Relaxed point defects in Ge2Y7Na3S8 (P1)

Each is one defect in a periodic cell, named by the atoms that it adds and removes. Nearby atoms may have rearranged, and its site needn't be the most stable one. Unless it was free, the lattice is the bulk crystal's, which may come from another functional.

One S vacancy (Ge6Na9S23Y21, charge +2), loosely relaxed in r2SCAN:
59
Lattice="-3.4826 -2.9168 9.6096 -8.1879 -6.8634 0.0182 4.5626 -13.7062 0.021" pbc="T T T"
Y -7.017 -9.4 0.452
Y -0.042 -9.348 0.487
Y -1.5 -16.359 0.638
S -5.903 -11.92 0.981
S 1.047 -11.898 0.962
S -4.725 -5.048 1
Na -4.729 -14.523 1.477
Na -3.507 -7.726 1.464
Na 2.245 -14.514 1.561
S -2.312 -10.277 2.027
S -1.145 -3.388 2.001
S -3.582 -17.121 2.097
Y -1.155 -12.804 2.416
Y -6.969 -6 2.405
Y 0.038 -5.927 2.39
S -0.149 -15.464 2.864
S -5.889 -8.56 2.859
S 1.085 -8.545 2.879
Y -5.953 -17.87 3.342
Y -4.675 -11.035 3.332
Y -3.475 -4.206 3.333
S -4.666 -20.379 3.891
S -3.415 -13.515 3.915
S -2.211 -6.659 3.899
Y -8.121 -9.302 4.302
Y -1.178 -9.264 4.321
Y -2.397 -16.116 4.413
Ge -6.944 -11.763 4.816
Ge 0.023 -11.776 4.826
Ge -5.786 -4.934 4.874
Na -5.845 -14.367 5.306
Na 1.122 -14.371 5.314
Na -4.624 -7.516 5.319
S -2.214 -3.199 5.724
S -4.679 -16.932 5.797
S -3.474 -10.067 5.758
Y -3.595 -19.51 6.124
Y -2.263 -12.557 6.235
Y -1.011 -5.766 6.22
S -8.308 -15.185 6.735
S -7.139 -8.266 6.721
S -1.333 -15.171 6.756
Y -4.416 -3.874 7.096
Y -5.824 -10.762 7.243
Y -7.019 -17.662 7.253
S -4.553 -13.257 7.711
S -3.321 -6.415 7.68
S -5.694 -20.158 7.75
Y -3.607 -15.66 8.191
Y -2.358 -9.006 8.219
Y -9.32 -9.022 8.261
S -8.214 -11.542 8.582
S -1.22 -11.531 8.583
Na -6.989 -14.081 9.135
Na -0.051 -14.063 9.107
Na -5.729 -7.263 9.1
Ge -5.714 -16.73 9.588
Ge -4.629 -9.805 9.602
Ge -3.467 -2.963 9.561

One S vacancy (Ge6Na9S23Y21, charge +1, atomic moments summing to 0.4 μB), relaxed in r2SCAN:
59
Lattice="-3.4826 -2.9168 9.6096 -8.1879 -6.8634 0.0182 4.5626 -13.7062 0.021" pbc="T T T"
Y -7.03 -9.391 0.456
Y -0.049 -9.368 0.47
Y -1.443 -16.314 0.603
S -5.911 -11.915 0.981
S 1.059 -11.907 0.979
S -4.722 -5.048 0.974
Na -4.73 -14.523 1.48
Na 2.254 -14.524 1.521
Na -3.511 -7.711 1.466
S -2.321 -10.264 2.032
S -1.136 -3.387 2.015
S -3.576 -17.116 2.073
Y -1.164 -12.8 2.401
Y -6.963 -5.964 2.408
Y 0.032 -5.925 2.383
S -0.126 -15.436 2.863
S -5.892 -8.56 2.86
S 1.088 -8.55 2.866
Y -4.689 -11.035 3.335
Y -3.496 -4.198 3.321
Y -5.936 -17.881 3.36
S -4.635 -20.359 3.924
S -3.418 -13.509 3.915
S -2.215 -6.655 3.9
Y -8.129 -9.285 4.32
Y -1.169 -9.266 4.323
Y -2.38 -16.126 4.374
Ge -6.958 -11.771 4.82
Ge 0.015 -11.775 4.819
Ge -5.769 -4.929 4.838
Na -5.839 -14.372 5.312
Na 1.14 -14.365 5.317
Na -4.631 -7.518 5.312
S -2.242 -3.208 5.723
S -4.67 -16.93 5.789
S -3.473 -10.075 5.756
Y -3.527 -19.481 6.209
Y -2.259 -12.585 6.241
Y -1.037 -5.756 6.226
S -8.32 -15.174 6.733
S -1.333 -15.169 6.728
S -7.13 -8.29 6.726
Y -4.483 -3.906 7.147
Y -5.821 -10.78 7.244
Y -7.017 -17.657 7.25
S -5.707 -20.15 7.749
S -4.532 -13.291 7.707
S -3.328 -6.431 7.687
Y -3.574 -15.77 8.222
Y -9.339 -9.019 8.247
Y -2.363 -9.009 8.222
S -8.214 -11.547 8.586
S -1.225 -11.534 8.583
Na -6.984 -14.078 9.128
Na -0.049 -14.072 9.1
Na -5.762 -7.217 9.101
Ge -5.774 -16.701 9.597
Ge -11.639 -9.821 9.594
Ge -4.63 -9.809 9.597

One Ge vacancy (Ge5Na9S24Y21, charge +4), loosely relaxed in r2SCAN:
59
Lattice="-3.4826 -2.9168 9.6096 -8.1879 -6.8634 0.0182 4.5626 -13.7062 0.021" pbc="T T T"
Y -1.27 -16.232 0.496
Y -6.936 -9.674 0.542
Y -0.06 -9.39 0.474
S -5.879 -11.969 0.995
S 1.118 -11.939 0.967
S -4.772 -5.108 0.966
Na -4.727 -14.6 1.475
Na -3.503 -7.715 1.485
Na 2.09 -14.541 1.569
S -3.5 -17.219 2.014
S -2.329 -10.26 2.041
S -1.089 -3.303 1.962
Y -1.161 -12.785 2.408
Y 0.029 -5.975 2.414
Y -6.876 -5.892 2.572
S -5.951 -8.52 2.791
S -0.137 -15.452 2.893
S 1.09 -8.547 2.863
Y -3.432 -4.171 3.307
Y -5.93 -17.862 3.357
Y -4.642 -11.073 3.379
S -4.591 -20.356 3.849
S -3.42 -13.532 3.923
S -2.228 -6.62 3.907
Y -2.422 -16.054 4.324
Y -8.13 -9.277 4.319
Y -1.159 -9.266 4.326
Ge -6.962 -11.755 4.825
Ge 0.021 -11.767 4.821
Ge -5.759 -4.916 4.8
Na -5.865 -14.366 5.344
Na 1.125 -14.363 5.292
Na -4.593 -7.509 5.299
S -4.689 -16.925 5.77
S -3.487 -10.066 5.762
S -2.288 -3.179 5.835
Y -1.057 -5.727 6.232
Y -3.564 -19.408 6.261
Y -2.25 -12.592 6.256
S -8.359 -15.145 6.749
S -7.068 -8.259 6.681
S -1.292 -15.217 6.757
Y -4.735 -4.004 7.071
Y -5.768 -10.819 7.229
Y -7.061 -17.619 7.256
S -4.528 -13.295 7.707
S -5.764 -20.257 7.763
S -3.351 -6.315 7.766
Y -9.096 -8.928 8.108
Y -3.586 -15.848 8.238
Y -2.379 -9.049 8.197
S -2.373 -18.385 8.569
S -1.246 -11.517 8.579
S -8.375 -11.457 8.658
Na -6.962 -14.053 9.114
Na -0.092 -13.928 9.11
Na -5.771 -7.208 9.105
Ge -5.837 -16.681 9.621
Ge -4.642 -9.806 9.604

One Ge vacancy (Ge5Na9S24Y21, charge +2), relaxed in r2SCAN:
59
Lattice="-3.4826 -2.9168 9.6096 -8.1879 -6.8634 0.0182 4.5626 -13.7062 0.021" pbc="T T T"
Y -1.252 -16.229 0.491
Y -6.998 -9.421 0.474
Y -0.046 -9.377 0.462
S -5.938 -11.868 0.979
S 1.097 -11.927 0.979
S -4.749 -5.092 0.961
Na -4.732 -14.558 1.479
Na 2.225 -14.517 1.484
Na -3.507 -7.702 1.48
S -3.509 -17.178 2.021
S -2.319 -10.258 2.038
S -1.098 -3.306 1.969
Y -1.165 -12.793 2.4
Y 0.025 -5.928 2.389
Y -6.932 -5.92 2.465
S -5.932 -8.526 2.837
S -0.115 -15.43 2.882
S 1.086 -8.543 2.863
Y -4.681 -11.038 3.343
Y -3.469 -4.182 3.334
Y -5.916 -17.86 3.356
S -4.603 -20.354 3.871
S -3.42 -13.52 3.925
S -2.22 -6.634 3.901
Y -2.384 -16.09 4.327
Y -8.153 -9.291 4.336
Y -1.166 -9.264 4.329
Ge -6.958 -11.767 4.821
Ge 0.021 -11.765 4.813
Ge -5.739 -4.918 4.803
Na -5.851 -14.372 5.334
Na 1.138 -14.365 5.297
Na -4.626 -7.521 5.316
S -4.679 -16.938 5.776
S -3.481 -10.077 5.759
S -2.282 -3.203 5.79
Y -1.052 -5.741 6.226
Y -3.51 -19.452 6.263
Y -2.25 -12.597 6.257
S -8.34 -15.16 6.739
S -7.153 -8.315 6.732
S -1.302 -15.2 6.763
Y -5.8 -10.812 7.246
Y -4.672 -3.967 7.188
Y -7.046 -17.643 7.263
S -4.531 -13.302 7.708
S -3.334 -6.377 7.732
S -5.756 -20.216 7.754
Y -3.589 -15.856 8.241
Y -9.294 -9.009 8.22
Y -2.376 -9.021 8.21
S -2.385 -18.387 8.584
S -8.264 -11.517 8.607
S -1.228 -11.536 8.588
Na -6.982 -14.066 9.126
Na -0.02 -14.076 9.126
Na -5.787 -7.221 9.12
Ge -5.838 -16.68 9.62
Ge -4.632 -9.81 9.603

One Ge vacancy (Ge5Na9S24Y21, charge +3, atomic moments summing to 0.4 μB), relaxed in r2SCAN:
59
Lattice="-3.4826 -2.9168 9.6096 -8.1879 -6.8634 0.0182 4.5626 -13.7062 0.021" pbc="T T T"
Y -1.261 -16.23 0.497
Y -6.965 -9.527 0.501
Y -0.054 -9.383 0.471
S -5.917 -11.9 0.983
S 1.116 -11.934 0.972
S -4.76 -5.104 0.959
Na -4.732 -14.569 1.477
Na 2.151 -14.538 1.529
Na -3.5 -7.707 1.483
S -3.509 -17.201 2.016
S -2.328 -10.258 2.039
S -1.095 -3.304 1.971
Y -1.161 -12.783 2.398
Y 0.03 -5.951 2.395
Y -6.899 -5.903 2.522
S -5.937 -8.524 2.815
S -0.129 -15.436 2.89
S 1.09 -8.546 2.864
Y -3.461 -4.178 3.318
Y -5.927 -17.863 3.363
Y -4.662 -11.056 3.365
S -4.594 -20.359 3.857
S -3.415 -13.526 3.926
S -2.227 -6.622 3.903
Y -2.405 -16.076 4.324
Y -8.134 -9.286 4.327
Y -1.161 -9.265 4.324
Ge -6.962 -11.76 4.82
Ge 0.019 -11.769 4.818
Ge -5.748 -4.922 4.806
Na -5.859 -14.364 5.338
Na 1.133 -14.362 5.295
Na -4.615 -7.519 5.309
S -4.684 -16.928 5.775
S -3.482 -10.07 5.758
S -2.285 -3.193 5.806
Y -1.048 -5.736 6.225
Y -3.538 -19.427 6.258
Y -2.249 -12.589 6.26
S -8.35 -15.153 6.742
S -7.127 -8.29 6.719
S -1.296 -15.21 6.763
Y -4.7 -3.986 7.128
Y -5.783 -10.817 7.236
Y -7.055 -17.631 7.259
S -4.526 -13.297 7.708
S -3.338 -6.352 7.744
S -5.756 -20.239 7.76
Y -3.592 -15.852 8.244
Y -9.214 -8.982 8.173
Y -2.382 -9.038 8.204
S -2.375 -18.387 8.576
S -8.304 -11.499 8.628
S -1.236 -11.526 8.587
Na -6.967 -14.069 9.119
Na -0.06 -13.99 9.114
Na -5.774 -7.215 9.112
Ge -5.837 -16.685 9.62
Ge -4.638 -9.809 9.603

One Y vacancy (Ge6Na9S24Y20, charge -3), loosely relaxed in r2SCAN:
59
Lattice="-3.4826 -2.9168 9.6096 -8.1879 -6.8634 0.0182 4.5626 -13.7062 0.021" pbc="T T T"
Ge -2.344 -13.739 0.03
Y -1.235 -16.298 0.435
Y -6.991 -9.337 0.438
Y -0.063 -9.369 0.46
S -5.928 -11.942 1.004
S 1.061 -11.901 0.996
S -4.672 -4.987 1.074
Na -3.607 -7.635 1.374
Na 2.296 -14.558 1.459
Na -4.726 -14.547 1.488
S -2.324 -10.24 2.04
S -1.104 -3.401 2.012
S -3.548 -17.085 2.052
Y -6.921 -5.938 2.334
Y -1.177 -12.79 2.407
Y 0.011 -5.916 2.39
S -0.138 -15.372 2.888
S -5.884 -8.577 2.875
S 1.086 -8.564 2.869
Y -4.714 -11.018 3.342
Y -3.513 -4.174 3.349
Y -5.894 -17.899 3.367
S -4.64 -20.352 3.924
S -3.43 -13.498 3.919
S -2.218 -6.683 3.912
Y -1.179 -9.262 4.337
Y -2.358 -16.149 4.354
Y -8.183 -9.277 4.373
Ge -6.967 -11.781 4.811
Ge 0.019 -11.767 4.816
Ge -5.784 -4.91 4.83
Na -5.844 -14.359 5.337
Na -4.65 -7.516 5.311
Na 1.205 -14.383 5.419
S -2.293 -3.27 5.639
S -4.679 -16.901 5.769
S -3.482 -10.087 5.768
Y -2.256 -12.592 6.234
Y -3.481 -19.537 6.295
Y -1.072 -5.664 6.268
S -7.02 -8.286 6.626
S -8.349 -15.177 6.717
S -1.35 -15.145 6.733
Y -4.558 -3.937 7.248
Y -6.998 -17.653 7.265
Y -5.931 -10.757 7.272
S -5.782 -20.022 7.717
S -4.513 -13.3 7.71
S -3.332 -6.468 7.701
Y -2.38 -9.003 8.232
Y -3.567 -15.868 8.258
S -2.439 -18.39 8.6
S -8.143 -11.725 8.593
S -1.245 -11.538 8.588
Na -6.982 -14.1 9.127
Na 0.061 -14.078 9.091
Na -5.87 -7.254 9.108
Ge -11.539 -9.817 9.566
Ge -4.642 -9.814 9.608

One Y vacancy (Ge6Na9S24Y20, charge -2, atomic moments summing to 0.4 μB), relaxed in r2SCAN:
59
Lattice="-3.4826 -2.9168 9.6096 -8.1879 -6.8634 0.0182 4.5626 -13.7062 0.021" pbc="T T T"
Ge -2.34 -13.738 0.026
Y -1.247 -16.294 0.445
Y -6.946 -9.379 0.433
Y -0.063 -9.372 0.46
S -5.935 -11.947 1.007
S 1.075 -11.909 0.987
S -4.689 -5.005 1.081
Na -3.596 -7.644 1.385
Na -4.724 -14.553 1.483
Na 2.246 -14.558 1.49
S -2.327 -10.248 2.041
S -1.091 -3.366 2.001
S -3.541 -17.091 2.054
Y -1.172 -12.789 2.406
Y -6.892 -5.919 2.375
Y 0.012 -5.924 2.394
S -0.134 -15.378 2.888
S -5.886 -8.579 2.875
S 1.086 -8.562 2.867
Y -3.5 -4.17 3.337
Y -5.898 -17.895 3.362
Y -4.708 -11.028 3.351
S -4.618 -20.358 3.896
S -3.427 -13.5 3.917
S -2.216 -6.677 3.904
Y -2.365 -16.137 4.349
Y -1.177 -9.268 4.334
Y -8.174 -9.281 4.388
Ge -6.97 -11.782 4.818
Ge 0.023 -11.769 4.814
Ge -5.782 -4.91 4.825
Na -5.842 -14.362 5.339
Na -4.649 -7.519 5.311
Na 1.214 -14.374 5.42
S -2.308 -3.278 5.662
S -4.677 -16.91 5.767
S -3.483 -10.088 5.768
Y -2.254 -12.594 6.235
Y -3.49 -19.54 6.298
Y -1.071 -5.685 6.256
S -7.022 -8.285 6.633
S -8.352 -15.177 6.72
S -1.35 -15.15 6.727
Y -4.584 -3.945 7.199
Y -6.999 -17.652 7.264
Y -5.926 -10.75 7.272
S -5.77 -20.032 7.719
S -4.518 -13.293 7.708
S -3.331 -6.458 7.703
Y -3.572 -15.865 8.249
Y -2.385 -9.011 8.226
S -2.409 -18.384 8.601
S -8.186 -11.697 8.605
S -1.247 -11.536 8.585
Na -6.988 -14.088 9.126
Na 0.052 -14.042 9.083
Na -5.877 -7.262 9.107
Ge -11.558 -9.788 9.57
Ge -4.64 -9.815 9.612

One interstitial S atom (Ge6Na9S25Y21, charge -2), loosely relaxed in r2SCAN:
61
Lattice="-3.4826 -2.9168 9.6096 -8.1879 -6.8634 0.0182 4.5626 -13.7062 0.021" pbc="T T T"
Ge -8.107 -6.914 0.034
Ge -1.132 -6.781 0.049
Y -1.234 -16.209 0.474
Y -7.017 -9.38 0.485
Y 0.003 -9.28 0.545
S 1.117 -11.856 0.918
S -5.917 -11.899 0.983
S -4.694 -5.056 0.997
Na -4.69 -14.554 1.435
Na 2.252 -14.544 1.468
Na -3.494 -7.657 1.484
S -2.289 -10.138 2.03
S -1.107 -3.376 2.039
S -3.517 -17.113 2.066
Y -1.116 -12.711 2.29
Y -6.933 -5.945 2.407
Y 0.049 -5.879 2.421
S -0.097 -15.409 2.872
S -5.875 -8.536 2.883
S 1.104 -8.548 2.924
Y -4.658 -10.999 3.31
Y -3.483 -4.17 3.342
Y -5.918 -17.977 3.377
S -3.345 -13.245 3.467
S -4.61 -20.458 3.898
S -2.199 -6.64 3.921
Y -8.124 -9.285 4.35
Y -2.373 -16.101 4.368
Y -1.171 -9.306 4.351
Ge -0.043 -11.817 4.782
Ge -5.728 -4.943 4.814
Ge -6.934 -11.746 4.854
Na -6.316 -14.409 5.278
Na 1.176 -14.372 5.313
Na -4.606 -7.517 5.336
S -4.821 -17.406 5.725
S -3.943 -14.713 5.824
S -3.484 -10.064 5.776
S -2.229 -3.229 5.76
Y -2.404 -12.676 6.199
Y -1.035 -5.73 6.235
Y -3.437 -19.528 6.26
S -7.105 -8.352 6.748
S -8.371 -15.189 6.76
S -1.038 -15.19 6.791
Y -7.03 -17.767 7.243
Y -4.586 -3.932 7.23
Y -5.801 -10.776 7.321
S -3.299 -6.432 7.711
S -5.723 -20.231 7.774
Y -3.531 -15.821 8.126
S -4.652 -13.063 8.062
Y -2.364 -9.002 8.248
Y -9.334 -9.029 8.278
S -1.258 -11.546 8.549
S -2.417 -18.407 8.59
S -8.217 -11.552 8.615
Na 0.022 -14.068 9.135
Na -5.768 -7.162 9.12
Na -6.987 -14.078 9.163
Ge -5.8 -16.683 9.519

One interstitial Ge atom (Ge7Na9S24Y21, charge +2), loosely relaxed in r2SCAN:
61
Lattice="-3.4826 -2.9168 9.6096 -8.1879 -6.8634 0.0182 4.5626 -13.7062 0.021" pbc="T T T"
Y -6.877 -9.458 0.397
Y -0.009 -9.35 0.417
Y -1.272 -16.236 0.485
Ge 2.783 -14.805 0.803
S -5.846 -11.933 0.934
S -4.671 -5.07 0.91
S 1.055 -11.869 0.987
Na -4.699 -14.553 1.427
Na -3.45 -7.683 1.419
S -0.999 -3.333 1.907
S -3.498 -17.131 2.004
S -2.303 -10.22 1.981
Y -1.282 -12.732 2.34
Y 0.094 -5.939 2.322
Y -6.86 -5.925 2.401
S -5.823 -8.549 2.799
S 1.129 -8.514 2.835
S -0.271 -15.529 2.882
Na 1.545 -13.839 2.916
Y -5.85 -17.725 3.343
Y -4.646 -11.028 3.293
Y -3.447 -4.174 3.277
S -2.164 -6.631 3.83
S -3.432 -13.518 3.89
S -4.409 -20.301 3.966
Y -2.409 -16.126 4.349
Y -8.047 -9.253 4.292
Y -1.129 -9.269 4.285
Ge 0.081 -11.812 4.735
Ge -6.918 -11.759 4.756
Ge -5.691 -4.927 4.751
Na -4.549 -7.517 5.247
Na -5.814 -14.35 5.326
Na 1.065 -14.4 5.7
S -3.416 -10.077 5.708
S -2.2 -3.185 5.675
S -4.649 -16.932 5.782
Y -2.227 -12.599 6.196
Y -0.991 -5.747 6.152
Y -3.387 -19.444 6.251
S -8.281 -15.18 6.67
S -1.339 -15.182 6.719
S -7.036 -8.31 6.681
Y -4.55 -3.975 7.084
Y -6.987 -17.674 7.207
Y -5.742 -10.807 7.184
S -3.254 -6.435 7.644
S -5.65 -20.177 7.726
S -4.484 -13.293 7.676
Y -3.548 -15.828 8.244
Y -9.202 -9.016 8.154
Y -2.302 -9.019 8.17
S -1.185 -11.551 8.528
S -8.16 -11.532 8.523
S -2.287 -18.378 8.574
Na -5.721 -7.263 9.016
Na -6.944 -14.062 9.056
Na -0.051 -14.054 9.136
Ge -11.533 -9.815 9.497
Ge -4.577 -9.802 9.549
Ge -5.823 -16.676 9.556

One interstitial Ge atom (Ge7Na9S24Y21, charge +4), loosely relaxed in r2SCAN:
61
Lattice="-3.4826 -2.9168 9.6096 -8.1879 -6.8634 0.0182 4.5626 -13.7062 0.021" pbc="T T T"
Ge -2.427 -13.838 0.053
Y -0.76 -16.33 0.464
Y -0.155 -9.48 0.547
Y -7.008 -9.374 0.455
S 0.968 -11.994 0.983
S -5.945 -11.868 0.975
S -4.594 -5.135 0.985
Na 2.332 -14.53 1.515
Na -3.518 -7.766 1.466
Na -4.995 -14.209 1.906
S -3.508 -17.099 1.991
S -2.354 -10.33 2.031
S -1.113 -3.399 1.996
Y -6.904 -5.977 2.365
Y 0.017 -5.9 2.405
Y -1.209 -12.84 2.513
S -0.079 -15.4 2.904
S 1.031 -8.605 2.884
S -5.889 -8.54 2.855
Y -5.958 -17.936 3.325
Y -4.717 -10.969 3.36
Y -3.418 -4.2 3.355
S -4.628 -20.347 3.905
S -2.209 -6.657 3.881
S -3.422 -13.507 3.979
Y -2.343 -16.089 4.35
Y -8.142 -9.253 4.309
Y -1.231 -9.247 4.306
Ge -6.958 -11.78 4.79
Ge -0.017 -11.777 4.821
Ge -5.757 -4.896 4.76
Na -5.857 -14.357 5.334
Na 1.174 -14.351 5.348
Na -4.636 -7.51 5.292
S -4.678 -16.931 5.73
S -2.241 -3.198 5.732
S -3.486 -10.061 5.773
Y -3.438 -19.467 6.195
Y -1.046 -5.716 6.217
Y -2.333 -12.563 6.29
S -8.324 -15.163 6.703
S -1.383 -15.147 6.715
S -7.09 -8.309 6.7
Y -7.021 -17.542 7.017
Y -5.855 -10.812 7.193
Y -4.551 -3.91 7.168
S -3.315 -6.397 7.656
S -5.648 -20.149 7.814
S -4.582 -13.37 7.751
Y -3.571 -15.858 8.177
Y -9.287 -9.044 8.209
Y -2.358 -8.889 8.196
S -2.345 -18.341 8.532
S -8.182 -11.553 8.569
S -1.428 -11.467 8.724
Na -0.268 -14.344 9.039
Na -5.668 -7.206 9.026
Na -7.06 -14.067 9.125
Ge -7.169 -18.746 9.623
Ge -4.583 -9.865 9.566
Ge -11.579 -9.819 9.583

One interstitial Ge atom (Ge7Na9S24Y21, charge -2), loosely relaxed in r2SCAN:
61
Lattice="-3.4826 -2.9168 9.6096 -8.1879 -6.8634 0.0182 4.5626 -13.7062 0.021" pbc="T T T"
Y -6.929 -9.472 0.431
Y -0.055 -9.396 0.446
Y -1.219 -16.215 0.464
S -5.888 -11.979 0.971
S 1.052 -11.938 0.957
S -4.656 -5.05 0.977
Na -4.734 -14.576 1.463
Na 2.18 -14.566 1.465
Na -3.467 -7.713 1.474
S -1.053 -3.352 1.944
S -3.524 -17.124 1.973
S -2.304 -10.262 2.012
Y -1.207 -12.796 2.38
Y -6.91 -5.905 2.359
Y 0.041 -5.928 2.39
S -5.822 -8.55 2.787
S 1.108 -8.575 2.839
S -0.13 -15.407 2.859
Y -5.918 -17.91 3.329
Y -4.698 -11.034 3.317
Y -3.411 -4.178 3.328
S -4.611 -20.335 3.829
S -3.469 -13.526 3.859
S -2.198 -6.707 3.883
Y -2.392 -16.138 4.296
Y -1.143 -9.287 4.308
Y -8.1 -9.242 4.293
Ge -5.756 -4.967 4.72
Ge -6.936 -11.799 4.789
Ge 0.004 -11.812 4.791
Na 1.204 -14.319 5.167
Na -4.581 -7.544 5.238
Na -5.839 -14.382 5.299
S -4.713 -16.951 5.717
S -3.461 -10.077 5.724
Ge -2.135 -3.247 5.746
Y -3.454 -19.459 6.186
Y -2.318 -12.615 6.187
Y -1.036 -5.772 6.244
S -1.616 -15.158 6.621
S -8.285 -15.227 6.709
S -6.945 -8.277 6.664
Y -7.009 -17.691 7.228
Y -5.787 -10.806 7.212
Y -4.64 -4.288 7.19
S 1.175 -15.789 7.5
S -5.566 -20.028 7.739
S -4.572 -13.309 7.712
S -3.301 -6.604 7.715
Y -3.624 -15.871 8.211
Y -9.078 -9.066 8.19
Y -2.314 -9.078 8.216
S -2.44 -18.415 8.569
S -8.108 -11.633 8.611
S -1.239 -11.608 8.55
Na -6.965 -14.098 9.112
Na -0.08 -14.026 9.142
Na -5.758 -7.249 9.125
Ge -5.871 -16.674 9.607
Ge -4.614 -9.831 9.599
Ge -3.465 -3.068 9.606

One interstitial Ge atom (Ge7Na9S24Y21, charge -1, atomic moments summing to 0.5 μB), loosely relaxed in r2SCAN:
61
Lattice="-3.4826 -2.9168 9.6096 -8.1879 -6.8634 0.0182 4.5626 -13.7062 0.021" pbc="T T T"
Y -6.929 -9.482 0.434
Y -0.055 -9.399 0.448
Y -1.222 -16.21 0.46
S -5.89 -11.976 0.971
S 1.05 -11.936 0.951
S -4.65 -5.043 0.976
Na -4.736 -14.58 1.459
Na 2.181 -14.561 1.459
Na -3.469 -7.711 1.476
S -3.527 -17.127 1.972
S -2.313 -10.261 2.015
S -1.047 -3.354 1.954
Y -6.901 -5.89 2.35
Y -1.199 -12.795 2.376
Y 0.038 -5.935 2.385
S -5.842 -8.552 2.788
S 1.102 -8.574 2.841
S -0.136 -15.406 2.862
Y -5.918 -17.908 3.325
Y -4.691 -11.043 3.317
Y -3.423 -4.17 3.322
S -4.599 -20.338 3.823
S -3.468 -13.518 3.855
S -2.187 -6.701 3.886
Y -2.404 -16.133 4.297
Y -1.145 -9.293 4.305
Y -8.096 -9.232 4.302
Ge -5.761 -4.957 4.717
Ge -6.951 -11.784 4.789
Ge 0.011 -11.801 4.79
Na 1.202 -14.32 5.16
Na -4.58 -7.542 5.234
Na -5.841 -14.382 5.3
S -4.712 -16.958 5.716
S -3.462 -10.084 5.724
Ge -2.15 -3.254 5.755
Y -3.455 -19.461 6.189
Y -2.305 -12.623 6.189
Y -1.02 -5.789 6.248
S -1.617 -15.16 6.626
S -8.297 -15.231 6.715
S -6.948 -8.273 6.673
Y -7.005 -17.693 7.233
Y -5.776 -10.813 7.214
Y -4.661 -4.299 7.19
S 1.183 -15.799 7.49
S -5.568 -20.028 7.732
S -4.568 -13.304 7.706
S -3.289 -6.597 7.71
Y -3.627 -15.876 8.211
Y -9.069 -9.062 8.202
Y -2.323 -9.088 8.219
S -1.237 -11.606 8.549
S -2.442 -18.418 8.572
S -8.111 -11.629 8.618
Na -6.961 -14.1 9.114
Na -0.079 -14.025 9.142
Na -5.751 -7.249 9.131
Ge -5.869 -16.673 9.611
Ge -4.614 -9.834 9.596
Ge -3.453 -3.059 9.588

One interstitial Y atom (Ge6Na9S24Y22, charge +3), loosely relaxed in r2SCAN:
61
Lattice="-3.4826 -2.9168 9.6096 -8.1879 -6.8634 0.0182 4.5626 -13.7062 0.021" pbc="T T T"
Ge -1.174 -6.825 0.033
Ge -2.389 -13.731 0.094
Ge 4.508 -13.734 0.101
Y -7.055 -9.354 0.527
Y -0.064 -9.371 0.544
Y -1.374 -16.207 0.599
S -5.918 -11.89 1.043
S 0.998 -11.88 1.067
S -4.707 -5.071 1.1
Na -3.493 -7.81 1.198
Na -4.751 -14.552 1.566
Na 2.15 -14.473 1.607
S -1.216 -3.41 2.046
S -3.586 -17.103 2.148
S -2.375 -10.177 2.125
Y -2.545 -19.625 2.501
Y -1.227 -12.76 2.494
Y 0.096 -5.898 2.455
S -6.121 -8.657 2.906
S 1.069 -8.521 2.925
S -0.181 -15.398 2.987
Y -5.97 -17.865 3.438
Y -4.718 -11.053 3.417
Y -3.537 -4.065 3.502
Na -4.325 -7.27 3.773
S -4.719 -20.382 4.041
S -3.474 -13.493 3.999
S -2.028 -6.537 3.969
Y -2.43 -16.117 4.444
Y -8.259 -9.249 4.448
Y -1.151 -9.24 4.409
Ge -7 -11.72 4.902
Ge -0.032 -11.743 4.905
Ge -5.796 -4.998 4.902
Na -5.874 -14.342 5.411
Na 1.051 -14.335 5.447
S -3.529 -9.986 5.804
S -4.721 -16.92 5.868
S -2.327 -3.194 5.865
Na -4.896 -7.602 6.113
Y -3.594 -19.419 6.342
Y -2.307 -12.584 6.319
Y -1.053 -5.717 6.312
S -1.417 -15.16 6.817
S -8.354 -15.126 6.821
S -7.224 -8.305 6.962
Y -7.064 -17.641 7.342
Y -0.118 -17.607 7.334
Y -5.863 -10.825 7.292
S -5.811 -20.144 7.835
S -4.572 -13.262 7.807
S -3.448 -6.439 7.884
Y -3.63 -15.826 8.335
Y -9.501 -9.004 8.333
Y -2.318 -9.007 8.3
S -8.29 -11.525 8.641
S -2.463 -18.479 8.722
S -1.29 -11.517 8.659
Na -7.012 -14.054 9.199
Na -0.086 -14.035 9.204
Y -5.877 -7.262 9.325

S in place of one Ge atom (Ge5Na9S25Y21, charge +2), relaxed in r2SCAN:
60
Lattice="-3.4826 -2.9168 9.6096 -8.1879 -6.8634 0.0182 4.5626 -13.7062 0.021" pbc="T T T"
Y -1.256 -16.227 0.485
Y -7.013 -9.439 0.482
Y -0.049 -9.378 0.469
S -5.931 -11.892 0.983
S 1.091 -11.923 0.974
S -4.746 -5.094 0.969
Na -4.729 -14.561 1.476
Na 2.247 -14.509 1.468
Na -3.498 -7.706 1.478
S -3.517 -17.164 2.028
S -2.328 -10.258 2.038
S -1.113 -3.335 1.991
Y -1.164 -12.785 2.403
Y -6.938 -5.924 2.438
Y 0.027 -5.936 2.391
S -5.916 -8.539 2.836
S -0.115 -15.429 2.877
S 1.091 -8.545 2.865
Y -4.679 -11.051 3.349
Y -3.477 -4.179 3.32
Y -5.923 -17.872 3.357
S -4.608 -20.363 3.881
S -3.418 -13.522 3.922
S -2.226 -6.632 3.901
Y -2.388 -16.093 4.328
Y -8.136 -9.284 4.33
Y -1.164 -9.268 4.322
Ge -6.963 -11.767 4.822
Ge 0.018 -11.766 4.821
Ge -5.762 -4.925 4.804
Na -5.847 -14.367 5.335
Na 1.137 -14.358 5.294
Na -4.627 -7.518 5.314
S -4.681 -16.935 5.769
S -3.48 -10.073 5.757
S -2.283 -3.204 5.787
Y -1.047 -5.751 6.22
Y -3.508 -19.445 6.257
Y -2.253 -12.597 6.253
S -8.34 -15.162 6.737
S -1.308 -15.195 6.748
S -7.14 -8.308 6.723
Y -5.793 -10.808 7.242
Y -4.656 -3.959 7.184
Y -7.043 -17.643 7.264
S -5.755 -20.209 7.747
S -4.527 -13.298 7.711
S -3.332 -6.391 7.726
Y -3.584 -15.857 8.236
Y -9.298 -8.994 8.212
Y -2.371 -9.025 8.219
S -2.397 -18.391 8.586
S -8.277 -11.512 8.611
S -1.232 -11.538 8.585
Na -6.983 -14.067 9.128
Na -0.029 -14.071 9.136
Na -5.79 -7.224 9.095
Ge -5.834 -16.675 9.619
S -11.547 -9.854 9.584
Ge -4.631 -9.808 9.602
